Relaxed crystal structures

Na4RuO4 (I4/m), relaxed in r2SCAN:
{"group": "I4/m", "cell": {"a": 7.311, "c": 4.588}, "sites": [["Ru", "2a", 0, 0, 0], ["Na", "8h", 0.1896, 0.3974, 0], ["O", "8h", 0.2514, 0.0834, 0]]}
